Relaxed point defects in SrCa3Sn4O12 (Pm)

Each is one defect in a periodic cell, named by the atoms that it adds and removes. Nearby atoms may have rearranged, and its site needn't be the most stable one. Unless it was free, the lattice is the bulk crystal's, which may come from another functional.

O in place of one Sn atom (Ca12O49Sn15Sr4, charge +3, atomic moments summing to 0.9 μB), loosely relaxed in r2SCAN:
80
Lattice="-11.1339 0 0.0007 -5.5636 7.9489 -5.6993 -5.5636 -7.9489 -5.6993" pbc="T T T"
Sr -11.154 0.037 -11.25
O -13.555 -0.042 -11.005
O -19.061 -0.002 -10.879
O -15.561 1.783 -10.101
O -10.008 -1.698 -9.904
O -15.596 -1.574 -9.91
O -9.954 1.623 -9.868
O -12.831 -2.46 -9.468
O -12.807 2.34 -9.496
O -18.35 -2.324 -9.428
Ca -14.089 0.058 -8.702
Ca -8.557 -0.032 -8.572
O -10.702 -3.996 -8.432
O -10.684 3.92 -8.396
Sn -16.626 -2.168 -8.295
Sn -11.212 -2.021 -8.266
Sn -11.203 1.947 -8.276
O -11.774 -0.042 -8.212
O -17.252 0.314 -8.167
Ca -8.408 -3.927 -8.086
Ca -13.818 3.937 -8.09
Ca -13.793 -4.042 -8.018
Ca -8.374 3.948 -7.99
O -16.705 1.557 -7.947
O -15.498 1.487 -7.328
O -15.052 -1.536 -7.158
O -9.521 -1.594 -7.129
O -9.59 1.514 -7.084
O -12.34 -5.657 -6.678
O -12.45 2.347 -6.654
O -6.665 -5.512 -6.579
O -6.606 -2.312 -6.628
O -6.947 2.578 -6.57
O -12.375 5.526 -6.63
O -12.282 -2.425 -6.54
O -6.764 5.418 -6.549
O -8.854 -3.953 -5.803
O -14.568 3.959 -5.762
Sr -11.091 -7.898 -5.673
O -14.523 -3.999 -5.689
Sr -11.205 -0.105 -5.684
Sr -5.574 -0.077 -5.584
O -8.997 3.924 -5.63
Sn -14.015 -5.999 -5.515
Sn -8.376 -5.945 -5.532
Sn -8.306 -2.046 -5.53
Sn -13.968 -2.027 -5.448
Sn -8.521 1.932 -5.373
Sn -8.429 5.899 -5.408
Sn -13.991 5.955 -5.45
Ca -11.154 -4.204 -5.285
O -13.642 0.051 -5.257
Sn -13.93 2.065 -5.302
O -8.007 -0.062 -5.21
Ca -11.286 3.959 -5.228
Ca -5.667 -3.991 -5.081
Ca -5.689 3.948 -5.066
O -4.549 1.762 -4.377
O -9.942 -1.839 -4.171
O -4.451 -1.743 -4.236
O -10.092 1.46 -4.202
O -12.855 -5.237 -3.975
O -7.224 -2.454 -3.816
O -7.295 2.327 -3.769
O -12.764 2.572 -3.77
O -12.874 -2.3 -3.684
O -10.17 -3.173 -3.476
Ca -3.016 -0.124 -2.865
O -10.487 3.896 -2.874
Ca -8.409 -0.028 -2.813
Sn -5.619 -2.052 -2.567
O -6.079 -0.047 -2.562
Sn -11.182 2 -2.563
Sn -5.613 1.96 -2.622
Sn -11.344 -1.847 -2.421
O -11.878 0.065 -2.441
O -3.874 1.621 -1.595
O -9.533 1.519 -1.452
O -3.96 -1.679 -1.411
O -9.613 -1.49 -1.385

O in place of one Sn atom (Ca12O49Sn15Sr4, charge +1, atomic moments summing to 0.8 μB), loosely relaxed in r2SCAN:
80
Lattice="-11.1339 0 0.0007 -5.5636 7.9489 -5.6993 -5.5636 -7.9489 -5.6993" pbc="T T T"
Sr -11.163 -0.005 -11.335
Sr -16.694 0.065 -11.348
O -19.118 -0.028 -10.989
O -13.549 -0.022 -11.002
O -15.62 -1.7 -10.016
O -10.032 -1.688 -9.955
O -15.556 1.721 -10.027
O -10.021 1.632 -9.933
O -18.369 -2.491 -9.516
O -12.82 -2.395 -9.498
O -18.533 2.389 -9.529
O -12.795 2.402 -9.5
Ca -14.15 0.081 -8.707
Ca -8.461 0.096 -8.645
O -10.669 -3.961 -8.475
O -10.661 3.971 -8.483
Sn -16.702 -2.116 -8.331
Sn -11.189 -1.982 -8.27
Sn -11.189 1.994 -8.284
O -16.296 3.835 -8.285
O -17.326 -0.138 -8.222
O -11.769 0.006 -8.201
Ca -13.911 3.886 -8.064
Ca -8.376 3.937 -8.064
Ca -8.385 -3.953 -8.032
Ca -13.82 -3.937 -8.035
O -16.771 2.565 -7.856
O -15.036 -1.61 -7.215
O -9.495 -1.532 -7.165
O -9.452 1.614 -7.155
O -14.905 1.547 -7.12
O -17.621 2.662 -6.778
O -12.347 -5.555 -6.679
O -12.349 5.528 -6.663
O -6.718 -5.504 -6.591
O -12.281 -2.435 -6.573
O -6.729 -2.357 -6.644
O -12.246 2.385 -6.56
O -6.755 5.533 -6.612
Sr -16.627 0.07 -5.812
O -14.574 -3.991 -5.723
O -8.967 -3.945 -5.704
Sr -11.183 -0.079 -5.694
O -8.935 3.928 -5.718
O -14.532 3.964 -5.717
Sn -14.021 -5.969 -5.529
Sn -8.413 -5.937 -5.496
Sn -13.982 -2.035 -5.475
Sn -8.42 -1.999 -5.471
Sn -13.976 5.925 -5.468
Sn -8.413 5.932 -5.478
Sn -13.917 2.042 -5.38
Sn -8.538 1.969 -5.366
O -13.564 -0.006 -5.23
O -7.927 0.02 -5.248
Ca -11.25 4.034 -5.194
Ca -5.709 -3.958 -5.12
Ca -5.644 4.095 -5.078
Ca -11.261 -4.186 -5.019
O -4.497 -1.658 -4.304
O -4.475 1.681 -4.292
O -10.062 -1.766 -4.206
O -10.089 1.514 -4.213
O -7.224 2.472 -3.909
O -12.833 -2.474 -3.775
O -7.299 -2.416 -3.788
O -12.821 2.474 -3.742
Ca -8.468 -0.112 -2.853
Ca -3.015 -0.012 -2.895
O -10.538 3.914 -2.839
Sn -5.636 -1.997 -2.614
Sn -11.28 -1.903 -2.575
Sn -11.206 1.997 -2.57
Sn -5.621 2.001 -2.63
O -11.852 0.032 -2.471
O -6.163 0.007 -2.503
O -9.58 -1.648 -1.468
O -3.952 -1.637 -1.485
O -9.539 1.493 -1.48
O -3.921 1.631 -1.539

O in place of one Sn atom (Ca12O49Sn15Sr4, charge -1, atomic moments summing to 0.9 μB), loosely relaxed in r2SCAN:
80
Lattice="-11.1339 0 0.0007 -5.5636 7.9489 -5.6993 -5.5636 -7.9489 -5.6993" pbc="T T T"
O -13.529 0.005 -10.944
O -15.642 -1.675 -9.995
O -15.584 1.632 -9.954
O -9.94 -1.468 -9.925
O -10.173 1.676 -9.851
O -18.392 -2.412 -9.553
O -12.823 -2.432 -9.472
O -12.909 2.438 -9.469
O -18.362 2.3 -9.35
Ca -19.645 0.319 -8.756
Ca -14.091 -0.015 -8.636
O -16.15 -3.999 -8.472
O -16.214 3.979 -8.464
O -10.725 4.003 -8.421
Sn -16.747 -2.012 -8.288
Sn -11.163 -1.989 -8.297
Sn -16.748 1.982 -8.264
Sn -11.282 1.997 -8.256
O -17.335 -0.051 -8.246
Ca -8.426 3.851 -8.221
O -11.817 -0.016 -8.13
Ca -13.955 3.978 -8.107
Ca -8.348 -3.907 -8.01
Ca -13.794 -4.133 -7.822
O -9.464 -1.557 -7.2
O -15.106 -1.492 -7.163
O -15.058 1.548 -7.177
O -9.561 1.618 -7.096
O -12.119 -5.515 -6.731
O -6.655 -5.563 -6.584
O -6.726 -2.487 -6.604
O -12.24 -2.391 -6.594
O -12.333 2.472 -6.582
O -12.374 5.633 -6.584
O -6.705 5.607 -6.568
O -6.686 2.303 -6.522
O -14.203 -6.48 -5.903
O -14.66 3.918 -5.752
Sr -5.573 -7.876 -5.672
Sr -11.215 -7.849 -5.682
O -9.05 -3.982 -5.702
Sr -11.072 -0.034 -5.678
Sr -5.618 -0.029 -5.699
O -8.937 3.969 -5.74
O -13.705 -7.735 -5.612
O -14.447 -3.866 -5.636
Sn -8.42 -5.922 -5.471
Sn -13.974 -1.965 -5.485
Sn -8.429 -2.047 -5.483
Sn -13.991 1.988 -5.477
Sn -14.073 5.8 -5.461
Sn -8.413 5.94 -5.459
Sn -8.405 2.005 -5.434
O -8.006 -0.021 -5.261
O -13.471 0.014 -5.22
Ca -5.817 3.944 -5.167
Ca -11.213 4.077 -5.197
Ca -11.558 -4.147 -5.089
Ca -5.475 -4.096 -5.135
O -4.444 1.578 -4.285
O -9.994 -1.612 -4.197
O -4.455 -1.598 -4.221
O -9.992 1.606 -4.146
O -7.318 -2.354 -3.752
O -7.24 2.417 -3.797
O -12.858 2.546 -3.837
O -12.865 -2.364 -3.726
Ca -8.423 -0.14 -2.957
O -4.977 4.027 -2.953
Ca -2.941 -0.1 -2.894
Sn -11.3 2.035 -2.667
Sn -11.204 -2.009 -2.593
Sn -5.637 -1.978 -2.597
Sn -5.531 2.025 -2.645
O -11.739 0.045 -2.486
O -6.144 0.011 -2.513
O -9.316 1.494 -1.47
O -3.806 1.606 -1.543
O -9.54 -1.58 -1.434
O -3.998 -1.558 -1.411

O in place of one Sn atom (Ca12O49Sn15Sr4, charge -3, atomic moments summing to 0.9 μB), loosely relaxed in r2SCAN:
80
Lattice="-11.1339 0 0.0007 -5.5636 7.9489 -5.6993 -5.5636 -7.9489 -5.6993" pbc="T T T"
Sr -11.164 -0.033 -11.356
Sr -16.7 0.149 -11.288
O -19.118 -0.017 -10.97
O -13.568 0.027 -10.955
O -10.101 1.639 -9.977
O -15.626 -1.615 -9.925
O -9.998 -1.645 -9.936
O -18.513 2.342 -9.616
O -18.369 -2.517 -9.497
O -12.842 -2.411 -9.49
O -12.756 2.444 -9.5
Ca -8.622 0.112 -8.69
O -10.691 -3.955 -8.558
Ca -14.156 0.118 -8.634
O -16.547 0.715 -8.472
O -10.507 4.01 -8.473
Sn -16.716 -2.176 -8.279
Sn -11.208 -1.987 -8.297
Sn -11.156 2.072 -8.266
O -16.513 4.093 -8.349
O -17.532 -0.244 -8.247
O -11.743 0.021 -8.228
Ca -14.39 3.57 -8.231
Ca -13.794 -3.946 -8.005
Ca -8.431 -3.921 -8.046
Ca -7.859 3.726 -7.964
O -9.492 -1.571 -7.181
O -15.101 -1.521 -7.174
O -14.805 1.62 -7.105
O -9.495 1.567 -7.144
O -12.3 -5.534 -6.623
O -6.672 -5.487 -6.608
O -6.735 -2.478 -6.624
O -12.323 -2.408 -6.596
O -12.127 2.368 -6.496
O -12.214 5.641 -6.536
O -6.763 5.645 -6.549
O -6.782 2.387 -6.389
Sr -16.654 0.255 -5.877
O -14.635 -3.935 -5.792
O -8.965 -3.913 -5.706
Sr -11.13 -0.029 -5.745
O -14.477 3.994 -5.741
O -9.014 3.994 -5.646
Sn -14.045 -5.92 -5.501
Sn -8.344 -5.896 -5.529
Sn -13.95 5.942 -5.503
Sn -8.453 5.954 -5.462
Sn -14.019 -1.993 -5.442
Sn -8.391 -1.991 -5.433
Sn -13.874 2.027 -5.423
Sn -8.433 2.007 -5.393
Ca -5.629 3.98 -5.289
O -13.493 -0.004 -5.165
O -7.904 -0.028 -5.23
Ca -11.256 4.028 -5.174
Ca -5.71 -3.931 -5.056
Ca -11.286 -4.232 -4.888
O -9.888 -6.028 -4.327
O -4.562 -1.568 -4.309
O -4.45 1.711 -4.265
O -10.01 -1.565 -4.223
O -10.046 1.544 -4.239
O -7.294 -2.467 -3.725
O -12.943 -2.356 -3.746
O -12.81 2.491 -3.743
O -7.379 2.328 -3.63
Ca -8.443 -0.015 -2.888
Ca -3 -0.037 -2.908
O -10.502 3.899 -2.848
Sn -5.62 -2.005 -2.574
Sn -11.228 -1.919 -2.599
Sn -11.179 1.984 -2.599
Sn -5.628 2.01 -2.609
O -11.835 0.04 -2.46
O -6.152 0.017 -2.444
O -9.538 1.528 -1.462
O -3.878 1.68 -1.55
O -9.561 -1.497 -1.423
O -4.001 -1.465 -1.403

O in place of one Sn atom (Ca12O49Sn15Sr4, charge -5, atomic moments summing to 0.9 μB), loosely relaxed in r2SCAN:
80
Lattice="-11.1339 0 0.0007 -5.5636 7.9489 -5.6993 -5.5636 -7.9489 -5.6993" pbc="T T T"
O -13.498 0.004 -11.057
O -19.108 -0.092 -10.946
O -15.614 -1.632 -10.072
O -10.097 -1.637 -10.023
O -15.525 1.612 -10
O -10.142 1.641 -9.906
O -12.814 -2.386 -9.634
O -12.891 2.483 -9.587
O -18.419 -2.478 -9.532
Ca -14.178 -0.027 -8.75
Ca -8.574 0.047 -8.697
O -10.799 3.994 -8.503
Sn -16.751 -2.005 -8.386
Sn -11.28 -2 -8.352
Sn -11.332 1.954 -8.351
O -17.293 0.014 -8.319
Sn -16.741 2.083 -8.313
O -11.958 -0.038 -8.222
Ca -8.309 -4.026 -8.115
Ca -13.846 4.039 -8.071
O -8.206 2.002 -7.69
O -9.537 -1.602 -7.258
O -14.982 1.608 -7.31
O -15.164 -1.458 -7.205
O -9.996 1.362 -6.985
O -6.734 -5.532 -6.698
O -6.725 -2.399 -6.675
O -12.43 2.529 -6.706
O -12.305 5.531 -6.654
O -6.685 5.625 -6.69
O -11.985 -5.594 -6.628
O -12.243 -2.323 -6.585
O -6.264 2.375 -6.397
O -8.939 3.996 -5.92
O -8.951 -3.954 -5.787
Sr -16.683 0.042 -5.755
Sr -11.217 -7.856 -5.73
Ca -13.95 -5.849 -5.653
O -14.601 4.007 -5.732
Sn -8.416 -5.947 -5.565
Sn -14.012 -1.978 -5.608
Sn -8.408 -1.974 -5.576
Sr -11.251 -0.048 -5.613
Sn -14.027 2.043 -5.553
Sn -8.323 2.055 -5.645
Sn -8.404 5.931 -5.567
Sn -13.985 5.947 -5.494
O -13.624 0.031 -5.364
O -7.948 0.012 -5.397
O -14.659 -3.802 -5.342
Ca -11.235 -3.964 -5.229
Ca -5.744 -4.012 -5.175
Ca -11.18 3.923 -5.244
Ca -5.723 4.118 -5.143
O -10.004 1.724 -4.401
O -9.955 -1.59 -4.309
O -4.394 1.611 -4.258
O -4.441 -1.523 -4.228
O -12.532 -5.315 -3.946
O -7.259 -2.388 -3.89
O -12.771 -2.266 -3.893
O -7.243 2.299 -3.904
O -12.813 2.403 -3.913
Ca -14.068 0 -3.019
Ca -8.486 0.131 -3.048
O -10.5 -3.899 -2.866
Ca -2.95 -3.907 -2.912
O -10.749 4.003 -2.893
O -5.016 4.02 -2.895
Sn -11.151 -1.977 -2.672
O -11.762 0.016 -2.693
Sn -11.142 2.04 -2.717
Sn -5.633 2.062 -2.693
Sn -5.652 -1.952 -2.643
O -6.212 0.014 -2.539
O -9.462 -1.573 -1.555
O -9.652 1.414 -1.6
O -3.832 1.627 -1.616
O -3.962 -1.524 -1.522
Sr -11.072 0.054 -0.099

Sr in place of one O atom (Ca12O47Sn16Sr5, charge +2), loosely relaxed in r2SCAN:
80
Lattice="-11.1339 0 0.0007 -5.5636 7.9489 -5.6993 -5.5636 -7.9489 -5.6993" pbc="T T T"
O -13.584 0.007 -10.975
O -19.168 0.004 -10.881
O -15.627 -1.712 -9.996
O -15.685 1.651 -10.036
O -10.1 1.929 -10.008
O -10.077 -1.643 -9.948
O -18.431 -2.44 -9.492
O -12.873 -2.397 -9.451
O -12.952 2.442 -9.542
O -18.422 2.429 -9.411
Ca -14.065 -0.07 -8.641
Ca -8.512 0.039 -8.556
O -16.223 -3.978 -8.465
O -10.68 -3.979 -8.426
O -16.3 3.971 -8.393
Sn -16.79 -2.021 -8.329
Sn -11.214 -1.983 -8.286
Sn -16.673 1.864 -8.321
Sn -11.374 2.023 -8.283
O -17.329 -0.047 -8.22
O -11.779 0.032 -8.237
Ca -13.938 -3.98 -8.057
Ca -8.374 -3.979 -8.083
Ca -13.999 3.973 -8.016
Ca -18.376 3.97 -7.491
O -15.108 -1.599 -7.195
O -9.569 -1.512 -7.179
O -15.006 1.543 -7.211
O -9.516 1.724 -7.229
O -6.823 -5.568 -6.673
O -6.822 -2.387 -6.672
O -12.301 -5.576 -6.593
O -12.3 -2.381 -6.594
O -6.562 2.211 -6.478
O -12.364 2.401 -6.544
O -12.364 5.547 -6.538
O -6.56 5.729 -6.478
O -9.029 -3.979 -5.76
O -8.804 3.97 -5.782
O -14.506 -3.977 -5.701
Sr -11.184 0.064 -5.712
O -14.615 3.972 -5.677
Sr -11.187 7.878 -5.712
Sr -5.595 -7.878 -5.648
Sr -5.597 -0.077 -5.644
Sn -13.971 -5.995 -5.537
Sn -8.494 -5.951 -5.514
Sn -13.969 -1.958 -5.539
Sn -8.496 -2.007 -5.515
Sn -8.418 1.971 -5.469
Sn -8.416 5.971 -5.469
Ca -5.908 -3.978 -5.362
Sn -14.036 2.01 -5.435
Sn -14.037 5.933 -5.434
O -8.025 -0.015 -5.282
O -13.6 -0.008 -5.186
Ca -11.274 -3.977 -5.133
Ca -11.242 3.973 -5.145
Ca -5.641 3.97 -4.949
O -4.527 -1.927 -4.307
O -10.124 -1.661 -4.339
O -10.062 1.704 -4.295
O -4.511 1.636 -4.247
O -7.391 -2.443 -3.844
O -12.863 2.439 -3.797
O -7.308 2.385 -3.752
O -12.857 -2.435 -3.712
Sr -3.637 -3.975 -3.314
Ca -2.953 -0.05 -2.86
Ca -8.5 0.063 -2.944
Sn -5.81 -2.036 -2.583
Sn -11.109 -1.868 -2.622
Sn -11.228 2.014 -2.63
Sn -5.649 1.973 -2.584
O -11.769 0.041 -2.521
O -6.214 -0.042 -2.539
O -3.948 -1.73 -1.527
O -9.442 -1.548 -1.513
O -4.004 1.502 -1.478
O -9.544 1.594 -1.496

Sr in place of one O atom (Ca12O47Sn16Sr5, charge +4), loosely relaxed in r2SCAN:
80
Lattice="-11.1339 0 0.0007 -5.5636 7.9489 -5.6993 -5.5636 -7.9489 -5.6993" pbc="T T T"
Sr -16.75 0.003 -11.33
O -13.567 0.001 -10.967
O -19.177 0.016 -10.878
O -15.611 -1.731 -10.007
O -15.616 1.681 -9.994
O -10.054 -1.634 -9.926
O -10.174 1.912 -9.943
O -18.387 -2.441 -9.56
O -12.879 -2.46 -9.482
O -12.8 2.509 -9.534
O -18.457 2.431 -9.375
Ca -14.175 -0.177 -8.641
O -10.624 -3.978 -8.453
Ca -8.453 -0.045 -8.533
O -16.235 -3.978 -8.432
O -16.271 3.971 -8.388
Sn -11.221 -2.051 -8.275
Sn -16.781 -2.031 -8.344
O -17.258 -0.043 -8.28
Sn -11.404 1.709 -8.308
Sn -16.658 1.888 -8.313
Ca -8.345 -3.977 -8.098
O -11.944 -0.147 -8.142
Ca -13.939 -3.978 -8.006
Ca -13.949 3.971 -8.042
Ca -18.371 3.971 -7.571
O -9.6 1.671 -7.263
O -14.991 1.522 -7.209
O -15.132 -1.663 -7.133
O -9.597 -1.525 -7.139
O -6.85 -5.592 -6.723
O -6.85 -2.362 -6.722
O -12.315 2.458 -6.671
O -12.314 5.483 -6.671
O -12.328 -5.501 -6.575
O -12.328 -2.455 -6.575
O -6.584 2.206 -6.507
O -6.583 5.738 -6.506
O -8.871 3.971 -5.94
Sr -16.694 -7.912 -5.697
O -8.964 -3.978 -5.718
Sr -5.561 -0.043 -5.697
O -14.576 3.971 -5.708
O -14.563 -3.978 -5.57
Sr -11.186 -0.008 -5.631
Sn -13.967 -5.962 -5.473
Sn -8.453 -5.949 -5.498
Ca -5.844 -3.977 -5.501
Sn -13.967 -1.993 -5.472
Sn -8.453 -2.007 -5.498
Sn -14.017 2.007 -5.464
Sn -8.417 1.992 -5.489
Sn -14.017 5.935 -5.465
Sn -8.417 5.951 -5.489
O -8.005 -0.007 -5.268
O -13.613 -0.023 -5.177
Ca -11.245 3.971 -5.155
Ca -11.235 -3.977 -5.138
Ca -5.632 3.972 -4.993
O -10.055 -1.689 -4.297
O -10.047 1.726 -4.308
O -4.611 -1.918 -4.244
O -4.489 1.627 -4.225
O -12.823 2.435 -3.861
O -7.238 -2.514 -3.835
O -7.314 2.453 -3.783
O -12.893 -2.439 -3.676
Sr -3.85 -3.978 -3.159
Ca -8.611 0.172 -2.942
Ca -2.888 0.038 -2.833
Sn -11.095 -1.895 -2.614
Sn -5.84 -1.716 -2.609
O -11.693 0.037 -2.581
Sn -11.217 2.025 -2.645
Sn -5.657 2.044 -2.575
O -6.381 0.14 -2.442
O -4.036 -1.678 -1.564
O -9.427 -1.529 -1.511
O -4.034 1.518 -1.438
O -9.569 1.657 -1.433

Sr in place of one O atom (Ca12O47Sn16Sr5, charge +3, atomic moments summing to 0.7 μB), loosely relaxed in r2SCAN:
80
Lattice="-11.1339 0 0.0007 -5.5636 7.9489 -5.6993 -5.5636 -7.9489 -5.6993" pbc="T T T"
Sr -16.755 -0.03 -11.366
O -13.573 0.002 -10.979
O -19.176 0.014 -10.876
O -15.615 -1.72 -10.002
O -15.648 1.663 -10.016
O -10.144 1.916 -9.974
O -10.066 -1.634 -9.933
O -18.408 -2.439 -9.527
O -12.878 -2.432 -9.471
O -12.88 2.471 -9.546
O -18.434 2.432 -9.389
Ca -14.126 -0.139 -8.646
O -16.222 -3.978 -8.462
Ca -8.474 -0.017 -8.541
O -10.653 -3.978 -8.442
O -16.264 3.971 -8.395
Sn -16.783 -2.032 -8.336
Sn -11.222 -2.017 -8.279
O -17.286 -0.049 -8.256
Sn -16.658 1.874 -8.318
Sn -11.387 1.865 -8.296
O -11.867 -0.056 -8.191
Ca -8.359 -3.977 -8.09
Ca -13.936 -3.978 -8.022
Ca -13.948 3.972 -8.023
Ca -18.345 3.971 -7.537
O -15.118 -1.64 -7.161
O -9.589 -1.518 -7.156
O -14.999 1.52 -7.207
O -9.562 1.681 -7.243
O -6.837 -5.575 -6.701
O -6.836 -2.381 -6.7
O -12.322 -5.532 -6.586
O -12.322 -2.423 -6.586
O -12.354 2.425 -6.601
O -12.353 5.517 -6.601
O -6.57 2.203 -6.495
O -6.57 5.739 -6.496
O -8.84 3.971 -5.892
Sr -5.573 -7.895 -5.678
O -8.999 -3.978 -5.742
Sr -5.573 -0.06 -5.677
Sr -11.191 0.024 -5.668
O -14.602 3.971 -5.69
O -14.54 -3.978 -5.626
Sn -13.972 -5.972 -5.493
Sn -8.473 -5.949 -5.508
Sn -13.972 -1.983 -5.493
Sn -8.473 -2.007 -5.508
Sn -8.417 1.983 -5.486
Sn -8.417 5.959 -5.486
Ca -5.87 -3.978 -5.409
Sn -14.031 2.006 -5.447
Sn -14.031 5.936 -5.448
O -8.01 -0.009 -5.28
O -13.612 -0.021 -5.177
Ca -11.244 3.971 -5.16
Ca -11.254 -3.977 -5.137
Ca -5.644 3.972 -4.972
O -4.58 -1.922 -4.274
O -10.086 -1.671 -4.318
O -10.051 1.714 -4.303
O -4.501 1.627 -4.232
O -7.316 -2.476 -3.847
O -12.844 2.433 -3.828
O -7.314 2.425 -3.772
O -12.871 -2.44 -3.69
Sr -3.747 -3.977 -3.209
Ca -8.562 0.133 -2.947
Ca -2.91 0.01 -2.842
Sn -11.095 -1.881 -2.618
Sn -5.824 -1.871 -2.596
O -11.721 0.043 -2.557
Sn -11.22 2.026 -2.637
Sn -5.658 2.01 -2.579
O -6.303 0.049 -2.491
O -3.999 -1.687 -1.544
O -9.435 -1.527 -1.509
O -4.026 1.512 -1.456
O -9.555 1.634 -1.462

Sr in place of one Sn atom (Ca12O48Sn15Sr5, charge -2), loosely relaxed in r2SCAN:
80
Lattice="-11.1339 0 0.0007 -5.5636 7.9489 -5.6993 -5.5636 -7.9489 -5.6993" pbc="T T T"
O -19.028 -0.213 -10.873
O -13.482 -0.005 -10.932
O -10.094 -1.673 -9.984
O -15.617 -1.636 -9.978
O -10.229 1.525 -9.856
O -15.588 1.63 -9.946
O -18.373 -2.565 -9.466
O -12.855 -2.461 -9.467
O -12.913 2.438 -9.442
O -18.319 2.501 -9.266
Ca -14.076 0.037 -8.62
Ca -8.518 0.072 -8.642
O -16.189 -3.964 -8.498
O -10.65 3.977 -8.504
O -16.132 3.991 -8.45
Sn -16.755 -2 -8.297
Sn -11.195 -2.009 -8.294
Sn -11.248 1.984 -8.256
O -17.341 -0.01 -8.191
Sn -16.722 2.012 -8.235
O -11.823 -0.037 -8.091
Ca -13.911 -4.026 -8.01
Ca -8.323 -4.012 -8.01
Ca -13.884 4.022 -8.012
Ca -8.37 3.992 -8.035
O -9.49 -1.568 -7.186
O -15.107 -1.435 -7.188
O -15.054 1.576 -7.154
O -9.496 1.619 -7.161
O -12.054 -5.441 -6.669
O -6.732 -5.545 -6.615
O -12.288 -2.421 -6.601
O -6.729 -2.408 -6.591
O -12.324 2.428 -6.592
O -12.312 5.464 -6.642
O -6.75 5.537 -6.622
O -6.659 2.352 -6.484
O -14.72 -3.755 -5.806
Sr -11.156 -7.913 -5.699
O -8.983 -3.975 -5.698
Sr -11.124 -0.024 -5.685
Sr -5.611 0 -5.687
O -14.572 3.941 -5.693
O -8.944 3.995 -5.704
Sr -13.976 -5.918 -5.473
Sn -8.406 -5.948 -5.459
Sn -14.001 -1.954 -5.495
Sn -8.416 -2.014 -5.477
Sn -13.981 2 -5.459
Sn -8.412 2.02 -5.453
Sn -13.973 5.862 -5.423
Sn -8.406 5.953 -5.446
O -13.508 0.015 -5.249
O -8.016 -0.003 -5.227
Ca -11.268 -3.986 -5.095
Ca -5.718 -4.005 -5.135
Ca -11.223 3.958 -5.139
Ca -5.705 4.012 -5.141
O -10.147 1.77 -4.412
O -10.027 -1.663 -4.263
O -4.457 1.61 -4.27
O -4.44 -1.545 -4.198
O -12.838 -2.434 -3.805
O -7.261 -2.404 -3.8
O -12.87 2.417 -3.784
O -7.282 2.396 -3.763
Ca -8.46 -0.057 -2.889
Ca -2.946 -0.037 -2.925
O -4.997 3.997 -2.883
Sn -11.22 1.991 -2.662
Sn -11.194 -2.016 -2.606
Sn -5.615 -2.001 -2.588
O -11.796 -0.036 -2.58
Sn -5.559 2.022 -2.622
O -6.168 0 -2.486
O -9.59 1.479 -1.696
O -9.505 -1.63 -1.471
O -3.841 1.578 -1.507
O -3.944 -1.577 -1.44
Sr -11.082 0.001 -0.076

Sr in place of one Sn atom (Ca12O48Sn15Sr5, charge -1, atomic moments summing to 0.9 μB), loosely relaxed in r2SCAN:
80
Lattice="-11.1339 0 0.0007 -5.5636 7.9489 -5.6993 -5.5636 -7.9489 -5.6993" pbc="T T T"
O -19.017 -0.205 -10.86
O -13.498 -0.005 -10.935
O -10.084 -1.676 -9.982
O -15.612 -1.64 -9.968
O -10.209 1.505 -9.852
O -15.585 1.637 -9.942
O -18.38 -2.536 -9.477
O -12.848 -2.448 -9.47
O -12.889 2.435 -9.45
O -18.314 2.508 -9.278
Ca -14.073 0.025 -8.621
Ca -8.515 0.047 -8.611
O -16.203 -3.964 -8.49
O -10.636 3.973 -8.519
O -16.139 3.988 -8.448
Sn -16.761 -2.001 -8.296
Sn -11.195 -2.008 -8.295
O -17.329 -0.01 -8.192
Sn -16.717 2.009 -8.234
Sn -11.241 1.995 -8.248
O -11.807 -0.027 -8.109
Ca -13.912 -4.013 -8.049
Ca -8.329 -4.003 -8.01
Ca -13.885 4.015 -8.023
Ca -8.359 3.995 -8.014
O -9.499 -1.578 -7.182
O -15.104 -1.469 -7.173
O -15.049 1.564 -7.153
O -9.497 1.62 -7.161
O -12.071 -5.424 -6.674
O -6.732 -5.553 -6.614
O -12.297 -2.418 -6.604
O -6.737 -2.401 -6.599
O -12.322 2.434 -6.592
O -12.312 5.472 -6.64
O -6.749 5.542 -6.622
O -6.665 2.354 -6.495
O -14.731 -3.755 -5.835
Sr -11.13 -7.918 -5.698
O -8.97 -3.976 -5.694
Sr -11.114 -0.022 -5.683
Sr -5.616 -0.003 -5.682
O -14.576 3.94 -5.7
O -8.942 3.994 -5.694
Sr -13.977 -5.913 -5.473
Sn -8.406 -5.948 -5.457
Sn -8.419 -2.012 -5.474
Sn -13.984 -1.943 -5.48
Sn -13.981 2.002 -5.458
Sn -8.412 2.018 -5.453
Sn -13.983 5.859 -5.437
Sn -8.406 5.952 -5.446
O -13.501 0.02 -5.245
O -8.022 -0.003 -5.234
Ca -11.244 -3.971 -5.092
Ca -5.755 -3.989 -5.138
Ca -11.22 3.959 -5.138
Ca -5.711 4.009 -5.143
O -10.143 1.77 -4.4
O -10.032 -1.669 -4.262
O -4.456 1.608 -4.27
O -4.439 -1.56 -4.207
O -12.839 -2.449 -3.807
O -7.259 -2.4 -3.799
O -12.874 2.427 -3.781
O -7.278 2.394 -3.767
Ca -8.461 -0.063 -2.9
Ca -2.95 -0.027 -2.918
O -5.011 3.991 -2.868
Sn -11.226 1.99 -2.66
Sn -11.195 -2.016 -2.607
Sn -5.614 -2.003 -2.591
O -11.796 -0.036 -2.577
Sn -5.565 2.011 -2.631
O -6.17 0 -2.482
O -9.588 1.477 -1.687
O -9.506 -1.62 -1.467
O -3.861 1.583 -1.499
O -3.945 -1.584 -1.442
Sr -11.106 -0.013 -0.073
